Relaxed structures: Hf3Ga on amorphous ZrO2

The learned potential PET-MAD made the oxide and the electrode by melting and quenching. DFT then relaxed the atoms toward forces of 0.1 eV/Å.

A periodic stack of oxide and electrode (Ga14Hf42O84Zr42), relaxed in r2SCAN:
182
Lattice="10.5 0 0 0 10.5 0 0 0 25.3478" pbc="T T T"
O 6.615 5.528 0.03
Zr 3.744 9.589 0.021
Zr 3.331 2.731 0.099
Zr 1.014 6.066 0.176
Zr 9.249 9.384 0.612
O 7.933 7.757 0.763
Zr 9.965 2.467 0.878
Zr 6.69 1.194 0.982
O 5.169 2.825 1.138
O 0.331 4.387 1.094
O 0.179 7.798 1.072
O 3.346 0.668 1.304
O 4.995 8.22 1.286
O 0.091 0.406 1.354
O 7.911 2.946 1.423
O 7.605 9.982 1.749
Zr 6.671 4.597 1.823
O 4.715 5.671 1.776
O 2.624 3.072 2.006
O 1.979 6.12 2.123
O 2.505 8.852 2.1
Zr 1.734 0.189 2.513
Zr 6.907 8.145 2.539
Zr 3.73 7.231 2.762
O 5.817 1.038 2.916
O 7.433 6.118 2.923
O 10.466 2.595 2.951
Zr 4.271 2.531 3.146
Zr 1.304 4.246 3.141
Zr 0.661 7.606 3.096
O 9.057 8.013 3.435
O 5.794 3.878 3.517
O 10.458 5.754 3.693
O 0.588 9.577 3.805
O 5.274 7.609 3.943
O 8.504 0.88 4.05
O 2.821 1.107 4.016
O 3.104 4.113 4.261
O 2.378 7.391 4.377
O 7.131 9.194 4.393
O 8.391 4.219 4.722
Zr 8.73 6.224 4.697
Zr 6.589 0.713 4.842
Zr 9.547 2.502 4.847
Zr 9.267 9.618 4.887
O 4.967 2.093 5.189
O 0.767 3.595 5.173
Zr 6.243 3.939 5.499
O 6.703 6.022 5.749
O 10.323 7.544 5.724
O 10.354 0.883 5.846
O 5.083 10.025 5.755
Zr 3.455 0.649 5.856
Zr 5.911 8.124 5.928
O 7.485 2.31 6.028
Zr 2.484 3.95 6.246
Zr 1.976 7.697 6.383
O 2.098 9.785 6.398
O 4.552 4.287 6.649
O 4.043 7.648 6.806
O 1.881 5.684 7.047
O 2.605 2.002 7.099
Ga 7.951 10.055 7.376
Hf 0.536 0.15 7.572
Hf 9.527 7.901 7.676
Hf 7.117 5.953 7.792
Hf 7.695 2.721 8.056
Hf 5.05 4.068 8.584
Hf 4.372 7.144 8.788
Hf 1.703 5.394 9.093
Hf 2.775 2.267 9.173
Ga 1.424 8.236 9.189
Hf 10.361 2.774 9.525
Hf 6.974 8.491 9.63
Hf 9.158 5.685 9.701
Hf 8.735 0.525 9.846
Ga 5.821 1.609 9.81
Hf 4.175 9.809 10.201
Ga 6.268 5.841 10.546
Hf 1.182 0.089 10.702
Ga 3.812 5.122 10.977
Hf 9.603 8.441 11.128
Hf 7.665 3.396 11.36
Ga 1.774 2.523 11.742
Hf 2.244 7.592 11.738
Hf 0.087 4.667 11.889
Hf 6.823 0.055 12.079
Hf 4.44 2.49 12.169
Ga 9.706 1.621 12.288
Hf 5.298 8.036 12.29
Hf 8.159 6.227 12.483
Hf 3.205 10.259 13.022
Hf 5.487 5.182 13.347
Hf 2.552 4.826 13.432
Hf 0.436 9.47 13.823
Ga 6.478 2.383 13.914
Ga 0.03 6.601 14.113
Hf 7.913 8.429 14.15
Hf 8.813 3.96 14.274
Hf 1.137 1.986 14.429
Hf 3.19 7.733 14.611
Hf 8.549 0.747 14.757
Hf 5.645 10.221 14.893
Hf 3.92 2.958 15.3
Ga 6.338 4.647 15.912
Ga 6.01 7.284 15.885
Hf 1.121 4.662 15.994
Hf 2.559 10.194 16
Ga 9.721 2.839 16.472
Hf 8.717 6.088 16.503
Ga 10.411 10.437 16.627
Hf 3.848 5.697 16.816
Hf 0.982 7.54 16.759
Hf 7.151 2.264 17.094
Hf 7.878 9.134 17.065
Ga 4.565 0.957 17.161
Hf 1.55 2.097 17.785
Hf 4.735 8.616 17.973
O 6.644 3.724 18.492
O 8.574 5.496 18.529
Zr 6.37 5.94 18.697
O 6.604 9.363 18.667
O 4.31 5.134 18.782
Zr 0.223 5.328 18.936
O 1.037 7.399 18.964
O 5.304 1.239 19.08
O 7.994 1.806 19.195
O 3.092 2.491 19.227
Zr 0.442 9.402 19.277
O 0.255 3.178 19.408
O 1.408 0.661 19.55
O 3.184 8.923 19.506
Zr 3.066 6.711 19.646
Zr 4.98 3.31 19.683
Zr 3.489 0.358 19.912
Zr 8.319 3.757 19.908
O 5.263 7.365 19.895
O 9.016 9.666 19.995
Zr 7.015 0.308 20.063
O 1.81 5.162 20.297
Zr 1.801 3.093 20.695
O 6.48 4.665 20.668
O 9.675 5.131 20.885
O 3.769 4.012 21.231
O 5.228 10.076 21.198
O 5.731 2.221 21.384
O 0.629 8.691 21.575
O 2.826 1.252 21.726
O 3.363 7.037 21.791
O 8.442 3.094 21.872
Zr 5.328 8.079 22.013
Zr 9.13 9.221 22.022
O 7.627 0.2 22.071
O 7.475 7.934 22.09
O 1.291 3.474 22.621
Zr 6.139 3.991 22.638
O 10.157 0.57 22.685
Zr 2.985 4.951 22.834
Zr 9.72 4.691 22.881
Zr 4.987 1.034 22.994
Zr 2.044 8.156 22.996
O 7.723 5.252 23.058
O 3.905 9.251 23.121
O 4.922 5.584 23.184
Zr 8.48 1.652 23.307
O 1.318 6.188 23.314
Zr 1.481 1.084 23.41
O 4.29 3.129 23.565
O 6.596 2.243 23.853
O 5.807 7.749 24.049
O 9.102 8.753 24.04
O 9.534 3.147 24.247
Zr 7.78 7.006 24.198
O 1.595 9.721 24.249
O 3.397 0.983 24.251
O 9.664 6.019 24.471
O 5.589 0.107 24.946
O 2.944 7.526 24.931
O 2.942 4.85 24.97
O 1.318 2.165 25.081
O 8.583 0.873 25.24
Zr 4.721 6.364 25.191

A periodic stack of oxide and electrode (Ga14Hf42O84Zr42), relaxed in r2SCAN:
182
Lattice="10.5 0 0 0 10.5 0 0 0 25.2078" pbc="T T T"
O 5.304 7.241 0.059
Zr 1.587 3.6 0.283
O 2.668 1.617 0.429
Zr 8.983 3.438 0.559
O 0.067 4.87 1.103
Zr 8.984 9.117 1.08
O 0.08 2.386 1.362
O 8.119 5.242 1.383
O 2.922 6.942 1.396
O 0.01 7.452 1.531
O 5.485 1.53 1.681
O 3.076 3.848 1.774
O 0.321 10.001 1.81
Zr 1.881 8.739 1.877
O 7.729 2.767 1.997
O 5.62 5.24 1.973
O 8.519 0.278 2.262
Zr 3.554 1.799 2.399
O 8.005 7.928 2.361
O 3.16 10.215 2.574
Zr 3.776 5.635 2.735
Zr 10.348 5.953 2.943
Zr 10.368 1.149 2.955
Zr 7.165 4.504 3.142
Zr 7.059 1.101 3.41
O 5.839 9.821 3.4
O 1.723 2.106 3.554
O 1.645 5.518 3.689
O 4.817 7.298 3.759
O 2.205 8.191 3.815
O 9.048 4.824 3.911
Zr 6.906 8.135 3.93
O 6.304 3.019 4.166
O 8.961 1.825 4.293
Zr 4.021 9.174 4.304
O 4.107 1.523 4.353
O 10.059 7.32 4.55
O 3.95 4.784 4.599
O 0.598 0.013 4.683
O 6.942 6.099 4.708
O 8.207 9.524 4.702
Zr 2.133 1.29 5.43
O 6.803 0.981 5.539
Zr 2.007 4.206 5.477
Zr 1.621 6.968 5.505
Zr 10.007 9.118 5.634
O 5.732 8.67 5.809
Zr 5.293 2.386 5.882
Zr 5.03 6.191 5.926
O 0.339 5.334 6.032
Zr 8.831 5.887 5.976
O 3.499 7.64 6.049
O 3.346 10.204 6.031
O 0.584 2.474 6.169
Zr 9.106 2.162 6.299
O 8.255 3.95 6.502
O 3.279 2.663 6.595
O 8.285 7.885 6.688
Hf 7.317 9.825 6.717
O 5.408 4.248 6.779
O 0.768 8.199 7.007
O 9.388 0.085 7.075
Hf 4.38 9.068 7.462
Hf 3.72 3.919 8.22
Hf 6.986 4.256 8.208
Ga 6.922 1.56 8.365
Hf 7.207 7.214 8.421
Ga 9.501 5.737 8.892
Ga 1.507 5.216 9.021
Ga 4.383 6.673 9.006
Hf 1.09 7.991 9.004
Hf 9.531 0.128 9.272
Hf 6.619 9.755 9.705
Hf 4.717 1.611 10.043
Ga 1.658 0.666 10.135
Hf 10.279 3.335 10.405
Hf 3.818 9.039 10.442
Ga 8.881 7.98 10.486
Hf 5.16 4.59 10.816
Hf 7.614 2.065 11.016
Hf 7.907 5.194 11.151
Ga 0.042 6.217 11.348
Hf 2.712 6.494 11.425
Hf 2.755 3.241 11.532
Hf 6.053 7.404 11.77
Hf 0.785 8.943 11.942
Ga 8.483 9.971 12.205
Ga 3.066 0.485 12.426
Hf 5.744 10.361 12.408
Hf 0.193 1.385 12.647
Hf 5.541 2.916 13.173
Hf 0.847 4.339 13.259
Hf 8.686 3.559 13.355
Hf 8.816 7.062 13.46
Hf 3.764 5.198 13.737
Hf 3.842 8.34 13.675
Hf 1.079 7.052 14.331
Hf 6.678 5.535 14.417
Hf 7.598 1.274 14.528
Ga 2.662 2.674 14.59
Ga 1.874 10.252 14.742
Hf 9.742 9.539 14.765
Hf 4.693 0.712 15.026
Hf 6.647 8.844 14.963
Hf 10.314 1.984 15.544
Ga 9.579 5.125 15.459
Ga 3.004 6.392 16.082
Ga 5.515 6.773 16.588
Hf 8.658 7.426 16.642
Hf 4.581 3.865 16.71
Hf 1.411 4.293 16.687
Hf 3.878 9.121 16.684
Hf 7.923 3.273 16.9
Hf 1.151 8.453 17.018
Hf 2.348 1.343 17.182
Hf 8.429 0.011 17.34
Hf 5.557 1.065 17.913
O 6.175 3.119 17.939
O 8.125 8.299 18.457
O 4.5 9.857 18.561
O 1.526 4.62 18.789
O 4.381 4.601 18.754
Zr 3.071 6.296 18.796
O 8.364 3.826 18.876
Zr 6.109 8.416 18.907
O 1.437 7.602 19.13
O 2.07 1.322 19.304
O 9.115 10.495 19.337
Zr 10.022 8.509 19.398
Zr 3.16 3.219 19.553
Zr 10.061 4.677 19.552
Zr 2.683 9.328 19.556
O 5.06 2.082 19.935
Zr 6.636 3.534 20.044
O 9.578 6.511 20.042
O 4.155 7.735 19.996
O 6.491 10.228 20.048
O 6.644 7.028 20.471
O 0.908 9.636 20.749
O 2.948 5.505 20.928
Zr 8.302 0.168 21.142
Zr 1.503 1.153 21.336
O 8.26 4.581 21.331
O 3.436 10.431 21.309
Zr 5.256 0.651 21.438
O 7.332 2.079 21.363
O 0.351 4.056 21.389
O 2.973 2.565 21.546
O 5.451 4.487 21.456
O 9.062 8.717 21.643
Zr 8.262 6.595 21.729
Zr 4.864 6.665 21.652
O 9.906 1.415 21.796
Zr 1.654 5.354 22.498
Zr 9.087 3.156 22.646
O 6.739 10.138 22.582
O 2.065 7.496 22.667
Zr 0.516 8.725 22.702
O 10.195 6.532 22.772
O 6.647 6.69 23.011
O 4.574 8.244 22.958
O 1.512 0.096 23.144
Zr 4.452 3.668 23.056
O 3.939 5.692 23.295
O 4.874 1.613 23.402
O 2.534 3.686 23.715
O 10.492 3.301 24.104
Zr 6.361 8.662 24.077
O 8.535 4.928 24.168
Zr 3.194 0.301 24.275
O 8.019 2.259 24.279
O 5.779 3.95 24.544
Zr 3.329 7.226 24.529
O 10.244 8.614 24.517
O 1.553 5.859 24.57
Zr 9.942 6.44 24.869
O 5.042 10.111 24.856
O 8.037 7.481 24.962
Zr 6.343 1.258 25.051
O 2.57 9.069 25.122
Zr 6.648 5.692 25.189
O 7.524 10.09 25.169

A periodic stack of oxide and electrode (Ga14Hf42O84Zr42), relaxed in r2SCAN:
182
Lattice="10.5 0 0 0 10.5 0 0 0 25.3537" pbc="T T T"
Zr 7.104 8.346 0.111
O 2.701 1.523 0.175
O 9.223 2.738 0.275
O 9.048 7.432 0.346
Zr 7.461 1.551 0.401
Zr 3.78 3.499 0.438
O 1.425 7.731 0.452
O 5.288 1.583 0.67
O 0.53 0.271 1.039
O 8.425 10.163 0.957
O 2.658 5.144 1.091
O 5.765 9.54 1.18
O 7.926 5.077 1.292
O 3.16 9.673 1.462
O 5.282 4.261 1.604
O 10.484 5.239 1.657
O 0.86 2.79 1.779
O 7.383 2.481 2.225
O 7.232 7.475 2.166
O 10.245 8.479 2.205
Zr 2.162 1.121 2.293
O 3.354 2.849 2.401
Zr 9.244 3.55 2.392
Zr 9.116 6.716 2.393
Zr 1.855 8.349 2.355
O 4.676 7.187 2.514
Zr 6.028 5.772 2.738
Zr 9.534 10.35 2.73
Zr 1.794 4.441 2.808
Zr 5.401 2.052 2.886
Zr 5.035 9.162 3.095
O 1.624 6.562 3.254
O 3.928 0.509 3.422
O 9.587 1.72 3.447
O 1.201 10.084 3.398
O 6.443 0.38 3.633
O 8.323 5.101 3.635
O 0.106 4.026 4.115
O 3.185 8.608 4.087
O 1.877 1.859 4.384
O 5.317 3.146 4.453
O 2.893 4.749 4.542
O 8.833 9.798 4.517
O 9.655 7.22 4.601
O 5.833 5.755 4.746
O 5.869 8.77 4.946
Zr 2.522 6.72 5.102
Zr 2.508 10.387 5.19
Zr 10.363 2.084 5.386
Zr 9.576 5.375 5.441
Zr 7.091 10.366 5.542
Zr 3.098 3.118 5.809
O 0.571 0.158 5.852
O 8.676 3.336 5.946
Zr 6.526 3.991 5.861
Zr 10.031 8.852 6.029
O 1.73 8.473 6.131
O 3.776 1.22 6.177
O 0.965 5.906 6.254
O 6.62 1.719 6.439
O 7.654 5.79 6.358
O 4.036 7.022 6.385
Zr 6.113 7.273 6.364
O 1.187 2.985 6.615
O 7.902 8.621 6.63
O 4.752 3.825 6.914
Hf 8.196 2.257 7.807
Hf 5.03 1.744 7.929
Hf 3.062 8.133 7.851
Ga 10.046 0.382 8.179
Hf 8.095 5.753 8.328
Hf 0.742 5.92 8.272
Hf 1.53 2.595 8.611
Hf 3.966 4.604 8.695
Hf 8.126 8.93 8.726
Ga 5.318 9.505 8.653
Ga 2.856 0.145 9.129
Ga 9.657 4.044 9.601
Hf 0.676 8.81 9.663
Hf 5.878 7.072 9.851
Ga 2.746 6.66 10.04
Hf 6.693 3.687 10.113
Hf 9.542 1.595 10.604
Hf 6.51 0.576 10.708
Hf 3.978 2.283 10.757
Hf 9.115 6.79 10.839
Hf 1.469 4.146 11.142
Hf 3.688 8.974 11.302
Hf 1.63 0.609 11.703
Hf 9.223 9.555 11.877
Ga 6.857 5.732 12.202
Hf 1.218 7.408 12.249
Hf 4.026 5.769 12.268
Hf 8.991 4.064 12.454
Hf 6.26 8.435 12.626
Ga 2.884 2.899 13.249
Hf 7.72 1.267 13.395
Hf 5.747 3.419 13.394
Hf 4.591 0.422 13.489
Hf 0.135 2.096 13.825
Hf 8.802 7.136 13.871
Hf 1.081 5.114 14.132
Hf 3.605 7.965 14.38
Ga 9.363 9.904 14.69
Hf 1.645 10.259 14.817
Ga 3.852 4.99 14.941
Hf 6.408 6.15 15.013
Ga 0.638 7.735 15.063
Hf 8.354 3.643 15.284
Hf 6.561 9.209 15.476
Ga 6.035 1.677 15.615
Hf 3.02 2.385 15.947
Ga 3.98 10.129 16.209
Ga 0.507 3.685 16.376
Hf 9.95 1.278 16.629
Hf 9.666 6.124 16.799
Hf 5.684 4.146 17.001
Ga 4.593 7.131 16.998
Hf 9.13 9.028 17.291
Hf 1.802 8.292 17.41
Hf 2.638 5.08 17.459
Hf 6.944 1.118 18.098
O 0.999 6.396 18.119
O 8.679 7.146 18.326
O 7.352 9.586 18.458
O 6.476 3.368 18.76
O 2.232 9.378 19.044
Zr 4.255 9.857 18.986
O 5.126 1.171 19.173
O 2.701 4.699 19.429
Zr 4.418 3.238 19.79
Zr 7.601 8.028 19.816
Zr 0.345 9.882 19.838
O 9.599 4.155 19.951
O 5.422 8.437 19.962
Zr 0.646 5.759 20.052
O 6.538 5.976 20.096
Zr 4.156 6.549 20.074
O 1.001 1.237 20.29
Zr 7.581 4.283 20.313
O 2.096 7.028 20.719
O 9.018 9.466 20.851
O 9.638 6.811 20.979
O 3.807 10.06 21.043
Zr 0.031 2.718 21.146
O 6.154 3.155 21.272
O 3.355 2.404 21.379
O 4.271 4.921 21.403
O 6.665 0.275 21.642
O 1.062 4.434 21.583
O 1.236 9.509 21.684
O 7.058 7.775 21.921
O 8.906 2.037 21.985
Zr 5.373 9.298 22.132
Zr 2.497 0.562 22.201
O 4.277 7.469 22.182
Zr 5.903 5.975 22.285
O 7.845 5.114 22.376
Zr 8.568 0.086 22.529
Zr 2.228 7.87 22.617
Zr 2.709 3.963 22.707
O 1.263 2.126 22.895
Zr 5.917 2.061 22.917
Zr 8.97 6.976 22.85
O 4.455 0.721 23.266
O 2.423 5.97 23.51
O 0.339 7.677 23.561
O 4.42 3.499 23.815
O 8.508 8.854 23.815
O 2.754 9.535 23.76
O 10.166 0.335 23.993
O 7.167 0.67 23.983
O 9.813 5.335 24.073
O 5.53 8.926 24.162
O 6.896 6.508 24.343
O 6.921 3.106 24.391
O 1.737 3.787 24.615
Zr 7.982 4.752 24.706
Zr 0.638 1.948 25.01
Zr 1.092 5.818 25.067
Zr 10.262 9.051 25.176
Zr 4.276 10.286 25.206

A periodic stack of oxide and electrode (Ga14Hf42O84Zr42), relaxed in r2SCAN:
182
Lattice="10.5 0 0 0 10.5 0 0 0 24.6949" pbc="T T T"
Zr 0.093 7.35 0.035
Zr 3.267 9.448 0.009
Zr 7.086 8.804 0.146
O 7.871 0.181 0.249
O 5.945 4.048 0.154
Zr 7.619 5.389 0.19
O 2.099 5.965 0.214
Zr 6.799 2.121 0.433
O 8.521 3.304 0.425
Zr 4.222 5.881 0.567
O 10.257 1.414 1.059
O 8.367 7.394 1.073
O 3.695 7.873 1.3
O 2.452 0.081 1.359
O 0.441 3.876 1.449
O 10.36 9.224 1.363
O 5.212 1.608 1.633
O 3.441 4.321 1.732
O 0.319 6.742 2.012
O 6.02 9.146 1.96
O 8.041 4.979 2.182
O 5.465 6.211 2.22
O 7.585 1.983 2.417
Zr 0.837 0.322 2.475
Zr 9.198 3.236 2.544
Zr 1.6 5.208 2.462
Zr 4.014 2.645 2.893
Zr 9.377 7.996 3.001
Zr 6.677 0.252 3.123
Zr 4.628 7.989 3.138
O 8.492 9.866 3.272
O 2.279 1.639 3.421
O 10.185 1.681 3.727
Zr 6.792 5.508 3.684
O 2.732 6.611 3.674
O 7.672 7.305 3.813
O 0.076 4.328 3.866
O 5.339 3.962 4.008
O 0.425 9.441 4.064
O 5.105 1.397 4.232
O 2.664 4.016 4.191
O 3.245 9.137 4.346
O 8.084 3.908 4.491
O 5.787 9.343 4.505
O 5.214 6.696 4.75
O 10.365 6.906 4.654
Zr 1.151 2.707 4.887
O 7.565 1.047 5.01
Zr 1.687 7.928 5.002
Zr 9.357 0.126 5.188
Zr 3.843 5.207 5.329
Zr 6.546 2.761 5.404
Zr 9.536 5.245 5.624
Zr 4.325 10.478 5.65
Zr 6.67 7.936 5.85
O 7.492 5.969 5.944
O 8.477 8.891 5.875
O 0.195 1.386 6.214
O 0.677 4.161 6.34
O 2.775 6.658 6.292
O 5.343 4.266 6.572
O 5.447 1.521 6.801
O 4.986 9.175 7.148
Ga 2.446 1.334 7.229
Ga 1.077 8.612 7.744
Ga 8.161 3.147 7.817
Hf 6.761 5.383 7.872
Hf 8.913 8.898 7.866
Hf 6.843 0.759 8.1
Hf 4.485 3.096 8.094
Hf 10.135 1.293 8.178
Hf 1.47 4.166 8.235
Ga 10.191 6.436 8.165
Hf 3.442 6.587 8.236
Hf 3.356 9.615 8.633
Hf 6.127 8.247 8.89
Hf 2.379 1.742 9.933
Hf 9.496 4.333 9.934
Ga 0.528 9.836 9.984
Ga 8.692 7.465 10.22
Hf 1.219 7.041 10.377
Hf 6.81 2.89 10.533
Hf 8.075 10.279 10.516
Hf 5.181 0.249 10.721
Hf 4.226 5.008 10.781
Ga 6.952 5.718 10.789
Ga 4.079 7.923 10.816
Hf 10.294 1.516 11.482
Hf 1.286 4.141 11.78
Hf 2.529 9.948 11.961
Hf 6.7 8.272 12.289
Hf 3.954 2.377 12.375
Hf 9.396 6.145 12.446
Hf 9.942 9.113 12.699
Hf 7.053 1.223 13.044
Hf 8.984 3.374 13.138
Ga 1.577 7.009 13.146
Hf 6.066 4.559 13.247
Hf 4.484 7.272 13.982
Hf 4.842 10.253 14.097
Hf 1.492 1.857 14.153
Hf 3.083 4.838 14.18
Ga 9.492 0.877 14.325
Ga 1.895 9.309 14.45
Hf 0.254 4.786 14.837
Hf 7.435 6.679 14.766
Ga 10.064 7.452 15.012
Hf 7.734 9.529 15.083
Ga 4.249 2.574 15.186
Ga 7.703 3.999 15.603
Hf 6.514 1.491 16.201
Hf 2.197 7.128 16.292
Hf 5.28 5.271 16.449
Hf 3.021 0.17 16.5
Hf 0.061 9.68 16.48
Hf 9.774 2.503 16.658
Hf 5.41 8.507 16.749
Hf 2.141 3.605 16.77
Hf 9.404 5.781 17.301
O 5.153 6.772 17.98
O 0.725 2.51 18.113
O 6.186 1.607 18.283
O 2.444 6.971 18.324
O 3.176 1.132 18.387
O 5.353 4.293 18.464
O 7.766 5.585 18.538
O 10.138 9.922 18.469
Zr 7.799 10.442 18.64
Zr 7.487 3.472 18.712
O 5.976 9.091 18.71
O 2.64 4.122 18.79
Zr 1.148 0.697 19.037
O 10.478 6.089 19.02
Zr 0.788 7.991 19.074
Zr 4.422 2.686 19.322
O 8.753 1.643 19.373
Zr 3.818 5.762 19.388
Zr 6.948 7.158 19.372
Zr 4.209 9.938 19.4
Zr 0.405 4.055 19.501
O 8.305 8.669 19.562
O 2.246 9.496 19.934
O 8.931 3.961 20.338
O 4.4 1.075 20.649
O 1.431 2.058 20.61
O 5.521 6.35 20.632
O 6.473 3.023 20.651
O 7.134 0.153 20.888
O 3.967 3.932 20.964
O 2.808 6.757 20.999
O 0.118 8.771 21.048
O 8.2 6.89 21.232
O 4.674 8.971 21.21
Zr 8.287 1.999 21.423
O 0.727 4.847 21.364
Zr 8.59 9.031 21.6
Zr 2 8.593 21.935
Zr 9.208 5.287 21.958
Zr 5.431 0.238 22.312
O 9.248 0.367 22.348
Zr 2.457 1.887 22.35
Zr 5.549 3.731 22.433
Zr 5.224 7.331 22.398
O 9.448 3.171 22.655
Zr 2.211 5.514 22.681
O 6.734 8.819 22.704
O 3.017 10.383 22.676
O 7.286 4.881 22.785
O 0.814 6.948 22.785
O 6.828 1.894 23.004
O 4.391 2.124 23.042
O 4.327 5.366 23.153
O 3.46 7.753 23.326
O 1.889 3.608 23.4
O 0.891 1.308 23.528
O 9.119 8.572 23.667
O 1.227 9.084 23.946
O 9.544 5.578 24.056
O 5.171 9.989 24.217
Zr 0.081 3.043 24.309
Zr 10.001 10.418 24.259
O 6.065 6.906 24.36

A periodic stack of oxide and electrode (Ga14Hf42O84Zr42), relaxed in r2SCAN:
182
Lattice="10.5 0 0 0 10.5 0 0 0 24.78" pbc="T T T"
Zr 1.669 8.565 0.23
Zr 9.259 0.882 0.412
O 2.717 4.667 0.507
Zr 6.785 3.365 0.621
Zr 9.302 6.117 0.566
O 0.436 10.084 0.862
O 2.73 1.862 1.05
O 3.093 9.825 1.001
O 5.646 10.034 1.05
O 0.22 4.519 1.052
O 0.435 7.171 1.134
O 5.746 7.39 1.084
O 3.047 7.173 1.268
O 0.171 2.051 1.481
O 5.262 4.708 1.639
O 8.087 4.769 1.647
O 5.459 2.041 1.702
O 8.044 2.034 1.836
O 8.32 10.024 1.846
O 8.411 7.282 2.01
Zr 1.696 5.678 2.154
Zr 4.363 8.586 2.164
Zr 1.66 0.704 2.446
Zr 6.7 0.56 2.633
Zr 6.661 6.23 2.608
Zr 9.604 3.397 2.767
Zr 4.735 3.362 3.231
O 2.95 4.44 3.279
Zr 8.902 8.73 3.389
O 2.824 9.55 3.434
O 10.448 5.102 3.48
O 3.301 1.696 3.627
O 4.866 6.922 3.551
O 5.5 9.521 3.64
O 0.164 10.153 3.645
O 0.755 2.305 3.835
O 6.47 4.481 3.785
O 1.936 6.838 3.923
O 7.391 7.499 4.191
O 5.86 1.548 4.298
O 8.73 2.759 4.496
O 8.094 10.427 4.475
O 10.15 7.836 4.713
Zr 4.001 0.121 4.86
Zr 1.513 8.806 4.938
Zr 3.514 5.879 5.07
Zr 10.118 1.126 5.171
Zr 2.307 2.887 5.196
O 4.245 3.796 5.278
Zr 0.229 5.998 5.394
Zr 5.817 8.012 5.386
O 3.681 8.057 5.546
Zr 7.171 4.324 5.677
O 1.769 4.772 5.654
O 5.664 5.95 5.91
Zr 7.051 0.915 6
O 9.006 5.084 6.087
O 5.55 10.027 6.234
O 3.546 1.522 6.34
O 0.215 9.977 6.39
O 0.926 2.129 6.617
O 6.401 2.738 6.622
O 8.832 1.401 6.802
Hf 1.998 0.423 7.348
Hf 3.073 7.917 7.554
Hf 4.575 2.735 7.662
Ga 7.658 8.181 7.778
Hf 10.267 8.716 7.923
Hf 8.769 5.742 8.018
Hf 5.726 6.122 7.98
Ga 3.267 5.119 8.288
Hf 5.41 9.603 8.345
Hf 9.169 2.017 8.677
Ga 0.844 6.139 8.703
Hf 1.645 3.021 9.039
Ga 6.346 1.543 9.567
Ga 7.401 4.048 9.759
Ga 1.705 8.578 9.777
Hf 3.535 0.91 10.086
Hf 8.092 9.871 10.104
Hf 7.141 6.877 10.329
Hf 0.456 0.451 10.491
Hf 4.811 3.857 10.566
Hf 10.062 4.469 10.68
Hf 4.323 8.177 10.751
Hf 2.437 5.657 10.992
Hf 9.801 7.481 11.447
Hf 8.324 1.939 11.761
Hf 5.812 0.058 11.925
Hf 1.658 2.866 12.121
Ga 5.205 5.973 12.198
Ga 1.853 8.193 12.163
Ga 4.411 2.175 12.646
Hf 7.879 5.02 12.647
Hf 6.899 8.038 12.897
Ga 0.219 0.685 13.227
Hf 2.924 0.003 13.332
Hf 0.776 5.73 13.649
Hf 3.892 7.765 13.826
Hf 3.556 4.377 14.004
Hf 9.624 3.074 14.218
Hf 8.369 0.036 14.393
Ga 8.961 7.114 14.395
Hf 6.584 2.636 14.484
Hf 0.735 8.771 14.526
Ga 5.643 9.855 14.713
Hf 5.895 5.806 14.931
Ga 3.898 1.749 15.288
Hf 1.148 0.951 15.891
Hf 2.804 6.469 15.982
Hf 8.256 5.003 16.224
Hf 1.251 4.081 16.336
Hf 3.532 9.54 16.45
Hf 7.249 8.004 16.462
Hf 9 1.977 16.904
Hf 10.394 7.033 16.92
Ga 9.565 9.718 16.934
Hf 6.186 0.826 17.005
Hf 4.67 3.738 16.963
O 2.253 0.238 17.665
O 2.876 7.737 17.822
O 7.874 4.16 18.226
O 6.248 7.718 18.195
O 5.55 2.312 18.377
O 1.203 4.03 18.488
O 4.46 5.236 18.522
O 4.731 10.067 18.508
Zr 6.435 5.652 18.843
Zr 2.439 5.831 18.779
Zr 1.101 1.791 18.869
O 9.538 2.465 18.94
Zr 9.839 4.73 18.909
O 0.309 6.762 18.984
Zr 2.803 9.275 19.333
Zr 7.469 2.465 19.549
O 2.955 2.491 19.572
Zr 4.498 1.257 19.899
Zr 6.337 8.79 19.885
O 0.965 10.354 19.855
Zr 10.232 8.682 19.954
O 8.355 9.353 20.056
O 6.369 4.064 20.299
O 6.484 0.557 20.379
O 7.071 6.797 20.432
O 4.453 8.301 20.524
O 2.272 5.21 20.771
O 1.854 8.011 20.776
O 9.963 4.812 20.928
O 3.196 0.016 21.062
O 0.926 2.329 21.088
O 8.347 2.078 21.481
O 4.63 2.48 21.482
O 9.853 7.413 21.521
Zr 2.736 3.382 21.598
Zr 8.076 0.024 21.86
O 9.995 10.045 21.92
Zr 0.95 6.17 22.033
Zr 1.21 0.569 22.092
O 6.94 8.746 22.129
Zr 8.142 6.644 22.224
O 7.799 4.657 22.304
Zr 3.533 8.578 22.327
Zr 5.877 3.842 22.372
Zr 9.551 3.466 22.513
O 4.077 4.703 22.77
O 1.177 4.142 22.95
O 2.733 1.957 23.282
O 2.012 9.651 23.307
O 9.819 5.729 23.405
O 2.161 7.141 23.385
O 4.754 10.011 23.37
O 4.848 7.46 23.466
O 0.08 1.689 23.593
O 5.696 2.342 23.915
O 7.865 10.457 23.914
O 7.924 7.334 24.14
O 6.186 4.943 24.158
Zr 6.388 8.771 24.211
O 8.491 2.921 24.278
Zr 4.266 1.026 24.63
Zr 4.354 5.763 24.645
Zr 1.471 3.067 24.764
